Relaxed structures: TeOF2

The amount of N in TeOF2 was varied, by putting it in place of one O atom in cells of 32 and 16 atoms. In each cell the atoms and the lattice relaxed.

TeOF2 (Pca21), relaxed in rVV10:
{"group": "Pca2_1", "cell": {"a": 5.722, "b": 7.762, "c": 5.829}, "sites": [["F", "4a", 0.1147, 0.2737, 0.286], ["F", "4a", 0.175, 0.5981, 0.4611], ["O", "4a", 0.2213, 0.9157, 0.1728], ["Te", "4a", 0.0297, 0.818, 0.4998]]}

TeOF2 (Pca21), relaxed in HSE06+D3(BJ):
{"group": "Pca2_1", "cell": {"a": 5.811, "b": 7.981, "c": 5.586}, "sites": [["F", "4a", 0.1082, 0.2732, 0.2853], ["F", "4a", 0.1568, 0.6059, 0.4494], ["O", "4a", 0.227, 0.8998, 0.1858], ["Te", "4a", 0.0347, 0.8173, 0.4992]]}

N substituting for O in TeOF2 (Pca21), 12.5% N, spin-polarized, relaxed in rVV10:
32
Lattice="-5.7617 -0.0535 -5.7359 5.7825 0.1242 -5.7563 5.6443 -7.6971 0.0393" pbc="T T T"
O 1.326 -0.563 -10.513
F 1.033 -3.038 -8.904
F 3.702 -4.542 -8.826
Te 0.211 -1.328 -8.662
Te 2.962 -6.284 -8.603
O 1.646 -0.574 -7.652
O 4.395 -7.011 -7.579
F -0.588 -2.061 -6.988
F 5.122 -2.121 -7.017
F 2.127 -5.599 -6.933
F 7.882 -5.542 -6.885
F 1.912 -3.046 -5.983
F 7.685 -2.979 -6.012
F -1.138 -4.567 -5.915
F 4.64 -4.545 -5.883
Te -3.044 -1.445 -5.781
Te 2.729 -1.33 -5.774
Te -0.283 -6.272 -5.716
Te 5.494 -6.246 -5.68
O 9.811 -6.924 -4.793
O 1.306 -0.568 -4.775
O 4.079 -7.031 -4.668
F -2.204 -2.141 -4.102
F 3.566 -1.999 -4.084
F 6.292 -5.553 -3.982
F 0.401 -5.64 -3.911
F 1.066 -3.104 -3.124
F 3.748 -4.575 -3.034
Te 2.883 -6.28 -2.868
Te 0.152 -1.431 -2.871
O 1.57 -0.651 -1.857
N 4.383 -7.132 -1.807

N substituting for O in TeOF2 (Pca21), 12.5% N, spin-polarized, relaxed in HSE06+D3(BJ):
32
Lattice="-5.8938 -0.1041 -5.5125 5.8735 0.2065 -5.49 5.6673 -7.8506 0.0781" pbc="T T T"
O 1.312 -0.662 -9.991
O 4.091 -6.955 -9.944
F 0.927 -3.046 -8.58
F 3.599 -4.653 -8.447
Te 0.194 -1.37 -8.28
Te 2.986 -6.376 -8.195
O 4.389 -7.004 -7.155
O 1.581 -0.694 -7.249
F -0.596 -2.12 -6.673
F 5.22 -2.094 -6.713
F 2.147 -5.72 -6.571
F 7.972 -5.647 -6.51
F 2.073 -3.021 -5.804
F -1.153 -4.764 -5.738
F 4.752 -4.662 -5.633
Te -3.192 -1.513 -5.572
Te -0.391 -6.433 -5.462
Te 2.711 -1.308 -5.525
Te 5.48 -6.346 -5.382
O 1.304 -0.689 -4.491
O 4.084 -7.041 -4.369
F -2.327 -2.21 -3.978
F 3.56 -1.982 -3.908
F 0.313 -5.709 -3.785
F 6.254 -5.664 -3.733
F 0.969 -3.104 -3.087
F 3.564 -4.706 -2.922
Te 0.149 -1.469 -2.769
Te 2.877 -6.419 -2.724
O 1.507 -0.773 -1.714
N 4.323 -7.188 -1.633
F 2.03 -3.112 -0.319

N substituting for O in TeOF2 (Pca21), 25% N, spin-polarized, relaxed in rVV10:
16
Lattice="-5.8242 -0.0501 0.0396 0.035 0.2681 -5.6081 -0.0709 -7.7738 0.3967" pbc="T T T"
F -1.019 -4.258 -5.203
Te -0.169 -5.978 -5.114
O -4.495 -0.434 -4.704
O -1.645 -6.858 -4.248
F -2.268 -1.907 -4.022
F -4.81 -3.011 -3.28
F -5.381 -5.666 -3.12
Te -5.654 -1.327 -2.894
F -2.09 -4.453 -2.51
Te -2.781 -6.234 -2.391
O -4.177 -0.652 -1.875
N -1.239 -7.065 -1.361
F -0.614 -2.163 -1.34
F -3.528 -5.777 -0.591
F -3.899 -3.142 -0.408
Te -3.099 -1.435 -0.114

N substituting for O in TeOF2 (Pca21), 25% N, spin-polarized, relaxed in HSE06+D3(BJ):
16
Lattice="-5.9625 -0.1197 -0.0123 -0.0094 0.2396 -5.4109 -0.1607 -7.9791 0.3323" pbc="T T T"
F -1.017 -4.519 -5.172
Te -0.271 -6.213 -5.005
O -4.674 -0.64 -4.481
O -1.7 -6.98 -4.072
F -2.448 -1.989 -3.955
F -5.583 -5.799 -3.238
F -5.017 -3.108 -3.187
Te -5.84 -1.484 -2.814
F -2.248 -4.688 -2.535
Te -2.87 -6.43 -2.399
O -4.463 -0.823 -1.759
N -1.423 -7.226 -1.331
F -0.663 -2.236 -1.269
F -3.627 -5.967 -0.655
F -3.936 -3.197 -0.454
Te -3.284 -1.497 -0.139
